Relaxed surfaces of InSn2Bi (Pmmn)

Miller indices refer to the conventional cell with roughly a = 9.4 Å, b = 4.7 Å, c = 6.6 Å. A slab's termination, or an adsorbate's site, needn't be the most stable one. Unless it was free, the lattice is the bulk crystal's, which may come from another functional.

A (001) slab (8 Bi, 8 In and 16 Sn atoms), relaxed in r2SCAN+rVV10 with the first 16 atoms held:
32
Lattice="9.3828 0 0 0 9.3534 0 0 0 26.16" pbc="T T F"
Sn 0.098 3.508 10.553
Sn 4.593 3.508 10.553
Sn 0.098 8.184 10.553
Sn 4.593 8.184 10.553
Bi 7.037 3.508 12.167
Bi 7.037 8.184 12.167
In 2.346 3.508 12.266
In 2.346 8.184 12.266
In 7.037 1.169 13.894
In 7.037 5.846 13.894
Bi 2.346 1.169 13.993
Bi 2.346 5.846 13.993
Sn 4.789 1.169 15.607
Sn 9.285 1.169 15.607
Sn 4.789 5.846 15.607
Sn 9.285 5.846 15.607
Bi 2.346 0.398 7.176
Bi 2.346 6.622 7.179
In 7.037 0.256 7.868
In 7.037 6.751 7.854
Sn 0.104 1.167 8.9
Sn 4.587 1.167 8.9
Sn 0.098 5.849 8.895
Sn 4.593 5.849 8.895
Sn 4.79 3.505 17.265
Sn 9.284 3.505 17.265
Sn 4.796 8.187 17.26
Sn 9.278 8.187 17.26
In 2.346 2.602 18.306
In 2.346 9.097 18.292
Bi 7.037 2.732 18.981
Bi 7.037 8.956 18.984

A (110) slab (6 Bi, 6 In and 12 Sn atoms), relaxed in r2SCAN+rVV10 with the first 8 atoms held:
24
Lattice="6.6639 0 0 0 10.4837 0 0 0 26.0141" pbc="T T F"
In 2.518 3.69 11.416
In 4.146 8.932 11.416
Sn 5.859 0.46 12.418
Sn 0.805 5.702 12.418
Bi 4.245 2.647 13.508
Bi 2.419 7.889 13.508
Sn 5.859 4.834 14.598
Sn 0.805 10.076 14.598
Sn 6.217 2.921 8.046
Sn 0.446 8.163 8.046
In 5.307 0.1 8.149
In 1.357 5.342 8.149
Bi 4.173 4.774 9.238
Bi 2.491 10.016 9.238
Sn 0.799 1.696 10.404
Sn 5.865 6.938 10.404
In 2.604 1.537 15.683
In 4.06 6.779 15.683
Sn 0.664 3.489 16.636
Sn 6 8.731 16.636
Bi 4.002 0.088 17.874
Bi 2.661 5.33 17.874
Sn 4.881 2.974 18.203
Sn 1.783 8.216 18.203

A (100) slab (4 Bi, 4 In and 8 Sn atoms), relaxed in r2SCAN+rVV10 with the first 8 atoms held:
16
Lattice="4.6767 0 0 0 6.6639 0 0 0 30.9778" pbc="T T F"
Bi 1.169 2.419 11.921
In 3.508 4.146 11.921
Sn 3.508 5.859 14.169
Sn 1.169 0.805 14.365
In 1.169 2.518 16.613
Bi 3.508 4.245 16.613
Sn 1.169 0.805 18.86
Sn 3.508 5.859 19.056
Bi 3.508 4.508 6.95
In 1.169 3.011 7.816
Sn 1.169 0.748 9.504
Sn 3.508 5.774 9.603
Bi 1.169 2.364 21.338
In 3.508 4.114 21.32
Sn 3.508 6.27 23.102
Sn 1.169 1.03 24.007

A (011) slab (6 Bi, 6 In and 12 Sn atoms), relaxed in r2SCAN+rVV10:
24
Lattice="8.1412 0 0 0 9.3828 0 0 0 23.1049" pbc="T T F"
Bi 4.19 7.037 6.77
Sn 8.126 4.824 7.171
Sn 8.126 9.25 7.171
In 4.082 2.346 7.846
In 1.592 7.037 8.064
Bi 1.172 2.346 8.196
Sn 5.467 4.801 8.154
Sn 5.467 9.273 8.154
Sn 5.439 4.77 11.042
Bi 1.499 7.037 11.044
Sn 5.439 9.304 11.042
In 1.344 2.346 11.159
In 6.879 7.037 11.945
Sn 2.784 0.079 12.063
Bi 6.724 2.346 12.061
Sn 2.784 4.613 12.063
Bi 7.051 7.037 14.909
Sn 2.755 0.11 14.95
In 6.63 2.346 15.041
Sn 2.755 4.582 14.95
In 4.141 7.037 15.258
Sn 0.096 0.133 15.934
Sn 0.096 4.559 15.934
Bi 4.033 2.346 16.335
